Relaxed structures: Fm-3m BaF2(110) on F-43m GaN(110)

1 cell of BaF2(110) on 2 of GaN(110), with [1-10] along [001]; the film is strained by +3.3% and +3.3% in the plane and −2.9% along its normal. The learned potential PET-MAD placed the film on the substrate, for up to three pairs of terminations. DFT then relaxed up to 6 Å on each side of the interface, with the rest of the substrate held and the rest of the film rigid, and the same atoms of each slab alone.

The interface (9 Ba, 18 F, 24 Ga and 24 N atoms), relaxed in r2SCAN+rVV10:
75
Lattice="0 4.4965 0 -6.359 0 0 0 0 50.4" pbc="T T F"
N -6.356 3.362 7.013
N -3.177 3.362 7.013
Ga -4.767 2.466 7.24
Ga -1.588 2.466 7.24
Ga -6.357 0.015 8.57
Ga -3.178 0.015 8.57
N -4.768 1.116 8.61
N -1.588 1.116 8.61
Ga -4.768 2.258 10.222
Ga -1.589 2.258 10.222
N -6.358 3.382 10.195
N -3.179 3.382 10.195
Ga -3.179 0 11.788
Ga 0 0 11.788
N -4.769 1.124 11.788
N -1.59 1.124 11.788
Ga -4.769 2.248 13.378
Ga -1.59 2.248 13.378
N -3.179 3.372 13.378
N 0 3.372 13.378
Ga -3.179 0 14.967
Ga 0 0 14.967
N -4.769 1.124 14.967
N -1.59 1.124 14.967
Ga -4.769 2.248 16.557
Ga -1.59 2.248 16.557
N -3.179 3.372 16.557
N 0 3.372 16.557
Ga -3.179 0 18.147
Ga 0 0 18.147
N -4.769 1.124 18.147
N -1.59 1.124 18.147
Ga -1.59 2.246 19.739
Ga -4.77 2.251 19.727
N -3.179 3.372 19.736
N -0.001 3.372 19.736
Ga -3.178 0.006 21.315
Ga -0.003 0.006 21.315
N -4.77 1.127 21.301
N -1.59 1.129 21.327
Ga -4.77 2.261 22.895
N -3.174 3.362 22.924
N -0.007 3.362 22.924
Ga -1.59 2.247 22.953
Ga -3.139 0.144 24.367
Ga -0.042 0.144 24.367
N -4.77 1.081 24.392
N -1.591 1.162 24.536
F -6.272 4.026 26.357
F -3.27 4.026 26.357
Ba -4.771 1.937 26.749
Ba -1.592 4.059 28.514
F -3.068 1.792 28.705
F -0.117 1.792 28.704
F -6.328 4.043 30.704
F -3.218 4.042 30.704
Ba -4.773 1.793 30.762
F -3.154 1.792 32.842
F -0.033 1.795 32.842
Ba -1.593 4.042 32.842
Ba -4.773 1.794 34.956
F -6.333 4.041 34.955
F -3.213 4.043 34.956
F -3.154 1.792 37.069
F -0.033 1.795 37.069
Ba -1.593 4.042 37.069
Ba -4.772 1.795 39.171
F -6.33 4.04 39.208
F -3.209 4.04 39.209
F -3.154 1.789 41.303
F -0.032 1.79 41.306
Ba -1.592 4.038 41.405
Ba -4.77 1.786 43.273
F -6.177 4.033 43.349
F -3.36 4.035 43.352

The strained slab of Fm-3m BaF2(110) alone (9 Ba and 18 F atoms), relaxed in r2SCAN+rVV10:
27
Lattice="0 4.4965 0 -6.359 0 0 0 0 30.24" pbc="T T F"
F -6.18 4.041 6.727
F -3.362 4.045 6.72
Ba -4.772 1.796 6.802
Ba -1.595 4.049 8.672
F -3.153 1.801 8.775
F -0.035 1.798 8.772
Ba -4.774 1.805 10.909
F -6.336 4.048 10.872
F -3.217 4.048 10.873
F -3.156 1.8 13.01
F -0.036 1.802 13.01
Ba -1.596 4.05 13.01
Ba -4.775 1.802 15.124
F -6.336 4.048 15.123
F -3.216 4.051 15.124
F -3.156 1.8 17.237
F -0.036 1.802 17.237
Ba -1.596 4.05 17.237
Ba -4.775 1.802 19.339
F -6.333 4.047 19.376
F -3.212 4.048 19.378
F -3.156 1.797 21.472
F -0.035 1.798 21.474
Ba -1.595 4.046 21.573
Ba -4.773 1.794 23.441
F -6.179 4.04 23.517
F -3.362 4.043 23.52
